Relaxed crystal structures

CaZrS3 (Pnma), relaxed in r2SCAN+rVV10:
{"group": "Pnma", "cell": {"a": 7.043, "b": 9.586, "c": 6.515}, "sites": [["Ca", "4c", 0.0939, 0.25, 0.4664], ["Zr", "4a", 0, 0, 0], ["S", "4c", 0.4649, 0.25, 0.6266], ["S", "8d", 0.1891, 0.5638, 0.6807]]}

ZrAsS (Immm), relaxed in r2SCAN+rVV10:
{"group": "Immm", "cell": {"a": 3.628, "b": 5.101, "c": 12.423}, "sites": [["Zr", "4i", 0, 0, 0.3612], ["As", "4g", 0, 0.2363, 0], ["S", "4j", 0.5, 0, 0.2115]]}

Dy2ZrS5 (Pnma), relaxed in r2SCAN+rVV10:
{"group": "Pnma", "cell": {"a": 11.513, "b": 7.714, "c": 7.223}, "sites": [["Dy", "8d", 0.1787, 0.0025, 0.0223], ["Zr", "4c", 0.4937, 0.25, 0.0779], ["S", "4c", 0.209, 0.25, 0.3089], ["S", "4c", 0.318, 0.25, 0.8309], ["S", "4c", 0.4973, 0.25, 0.4506], ["S", "8d", 0.0945, 0.0377, 0.6614]]}

Ba2ZrS4 (P42/ncm), relaxed in r2SCAN+rVV10:
{"group": "P4_2/ncm", "origin": 2, "cell": {"a": 7.031, "c": 15.705}, "sites": [["Ba", "8i", 0.9921, 0.9921, 0.3583], ["Zr", "4d", 0, 0, 0], ["S", "4a", 0.75, 0.25, 0], ["S", "4e", 0.25, 0.25, 0.9883], ["S", "8i", 0.0183, 0.0183, 0.1636]]}
